Relaxed crystal structures

MgZrH4 (R-3m), relaxed in r2SCAN:
{"group": "R-3m", "cell": {"a": 3.337, "c": 33.367}, "sites": [["Mg", "6c", 0, 0, 0.292], ["Zr", "6c", 0, 0, 0.1226], ["H", "6c", 0, 0, 0.3539], ["H", "6c", 0, 0, 0.0629], ["H", "6c", 0, 0, 0.4361], ["H", "6c", 0, 0, 0.1869]]}

MgZr2H6 (R-3m), relaxed in PBEsol:
{"group": "R-3m", "cell": {"a": 3.324, "c": 24.796}, "sites": [["Mg", "3a", 0, 0, 0], ["Zr", "6c", 0, 0, 0.2251], ["H", "6c", 0, 0, 0.1393], ["H", "6c", 0, 0, 0.3048], ["H", "6c", 0, 0, 0.4135]]}

MgHfH4 (R-3m), relaxed in r2SCAN:
{"group": "R-3m", "cell": {"a": 3.286, "c": 33.165}, "sites": [["Mg", "6c", 0, 0, 0.2908], ["Hf", "6c", 0, 0, 0.1233], ["H", "6c", 0, 0, 0.3545], ["H", "6c", 0, 0, 0.0644], ["H", "6c", 0, 0, 0.4375], ["H", "6c", 0, 0, 0.1866]]}

MgHf2H6 (R-3m), relaxed in r2SCAN:
{"group": "R-3m", "cell": {"a": 3.293, "c": 24.619}, "sites": [["Mg", "3a", 0, 0, 0], ["Hf", "6c", 0, 0, 0.225], ["H", "6c", 0, 0, 0.1397], ["H", "6c", 0, 0, 0.3044], ["H", "6c", 0, 0, 0.4162]]}

MgHfH4 (R-3m), relaxed in r2SCAN:
{"group": "R-3m", "cell": {"a": 3.288, "c": 16.343}, "sites": [["Mg", "3a", 0, 0, 0], ["Hf", "3b", 0, 0, 0.5], ["H", "6c", 0, 0, 0.3774], ["H", "6c", 0, 0, 0.2096]]}

MgHfH4 (R3m), relaxed in r2SCAN:
{"group": "R3m", "cell": {"a": 3.289, "c": 49.439}, "sites": [["Mg", "3a", 0, 0, 0.9715], ["Mg", "3a", 0, 0, 0.6951], ["Mg", "3a", 0, 0, 0.5275], ["Hf", "3a", 0, 0, 0.4158], ["Hf", "3a", 0, 0, 0.8071], ["Hf", "3a", 0, 0, 0.2494], ["H", "3a", 0, 0, 0.29], ["H", "3a", 0, 0, 0.6523], ["H", "3a", 0, 0, 0.014], ["H", "3a", 0, 0, 0.3763], ["H", "3a", 0, 0, 0.0695], ["H", "3a", 0, 0, 0.7648], ["H", "3a", 0, 0, 0.4581], ["H", "3a", 0, 0, 0.1534], ["H", "3a", 0, 0, 0.8466], ["H", "3a", 0, 0, 0.209], ["H", "3a", 0, 0, 0.902], ["H", "3a", 0, 0, 0.597]]}

MgZrH4 (R3m), relaxed in r2SCAN:
{"group": "R3m", "cell": {"a": 3.336, "c": 49.87}, "sites": [["Mg", "3a", 0, 0, 0.9723], ["Mg", "3a", 0, 0, 0.6941], ["Mg", "3a", 0, 0, 0.5279], ["Zr", "3a", 0, 0, 0.415], ["Zr", "3a", 0, 0, 0.8072], ["Zr", "3a", 0, 0, 0.25], ["H", "3a", 0, 0, 0.2911], ["H", "3a", 0, 0, 0.6527], ["H", "3a", 0, 0, 0.0135], ["H", "3a", 0, 0, 0.3751], ["H", "3a", 0, 0, 0.0684], ["H", "3a", 0, 0, 0.7643], ["H", "3a", 0, 0, 0.4579], ["H", "3a", 0, 0, 0.1538], ["H", "3a", 0, 0, 0.8471], ["H", "3a", 0, 0, 0.2091], ["H", "3a", 0, 0, 0.9024], ["H", "3a", 0, 0, 0.5978]]}

Mg2Hf2ZrH10 (R-3m), relaxed in r2SCAN:
{"group": "R-3m", "cell": {"a": 3.302, "c": 41.646}, "sites": [["Zr", "3a", 0, 0, 0], ["Hf", "6c", 0, 0, 0.4025], ["Mg", "6c", 0, 0, 0.133], ["H", "6c", 0, 0, 0.3515], ["H", "6c", 0, 0, 0.0505], ["H", "6c", 0, 0, 0.2493], ["H", "6c", 0, 0, 0.4491], ["H", "6c", 0, 0, 0.1834]]}

MgZr2H6 (P-3m1), relaxed in PBEsol:
{"group": "P-3m1", "cell": {"a": 3.312, "c": 16.804}, "sites": [["Mg", "2d", "1/3", "2/3", 0.0839], ["Zr", "2c", 0, 0, 0.2436], ["Zr", "2d", "1/3", "2/3", 0.4149], ["H", "2d", "1/3", "2/3", 0.9585], ["H", "2c", 0, 0, 0.1268], ["H", "2d", "1/3", "2/3", 0.799], ["H", "2d", "1/3", "2/3", 0.2914], ["H", "2c", 0, 0, 0.3715], ["H", "2d", "1/3", "2/3", 0.5404]]}

Mg2Zr3H10 (R-3m), relaxed in PBEsol:
{"group": "R-3m", "cell": {"a": 3.316, "c": 41.777}, "sites": [["Zr", "3a", 0, 0, 0], ["Zr", "6c", 0, 0, 0.402], ["Mg", "6c", 0, 0, 0.133], ["H", "6c", 0, 0, 0.3507], ["H", "6c", 0, 0, 0.0498], ["H", "6c", 0, 0, 0.2476], ["H", "6c", 0, 0, 0.4491], ["H", "6c", 0, 0, 0.1834]]}

MgZr2H6 (P-3m1), relaxed in r2SCAN:
{"group": "P-3m1", "cell": {"a": 3.335, "c": 16.86}, "sites": [["Mg", "2d", "1/3", "2/3", 0.0818], ["Zr", "2c", 0, 0, 0.2416], ["Zr", "2d", "1/3", "2/3", 0.4143], ["H", "2d", "1/3", "2/3", 0.9594], ["H", "2c", 0, 0, 0.1244], ["H", "2d", "1/3", "2/3", 0.7973], ["H", "2d", "1/3", "2/3", 0.2908], ["H", "2c", 0, 0, 0.3713], ["H", "2d", "1/3", "2/3", 0.5408]]}

MgHfH4 (R-3m), relaxed in r2SCAN:
{"group": "R-3m", "cell": {"a": 3.242, "c": 38.366}, "sites": [["Mg", "6c", 0, 0, 0.0588], ["Hf", "6c", 0, 0, 0.2045], ["H", "6c", 0, 0, 0.3701], ["H", "6c", 0, 0, 0.2555], ["H", "6c", 0, 0, 0.4449], ["H", "6c", 0, 0, 0.1497]]}

MgHfH4 (P63mc), relaxed in r2SCAN:
{"group": "P6_3mc", "cell": {"a": 3.29, "c": 10.941}, "sites": [["Mg", "2a", 0, 0, 0], ["Hf", "2b", "1/3", "2/3", 0.2542], ["H", "2b", "1/3", "2/3", 0.0692], ["H", "2a", 0, 0, 0.1885], ["H", "2b", "1/3", "2/3", 0.8139], ["H", "2b", "1/3", "2/3", 0.4358]]}

MgZrH4 (R-3m), relaxed in r2SCAN:
{"group": "R-3m", "cell": {"a": 3.331, "c": 16.555}, "sites": [["Mg", "3a", 0, 0, 0], ["Zr", "3b", 0, 0, 0.5], ["H", "6c", 0, 0, 0.3767], ["H", "6c", 0, 0, 0.2103]]}

MgZrH4 (P4/mmm), relaxed in r2SCAN:
{"group": "P4/mmm", "cell": {"a": 3.283, "c": 4.906}, "sites": [["Mg", "1a", 0, 0, 0], ["Zr", "1d", 0.5, 0.5, 0.5], ["H", "4i", 0, 0.5, 0.2456]]}
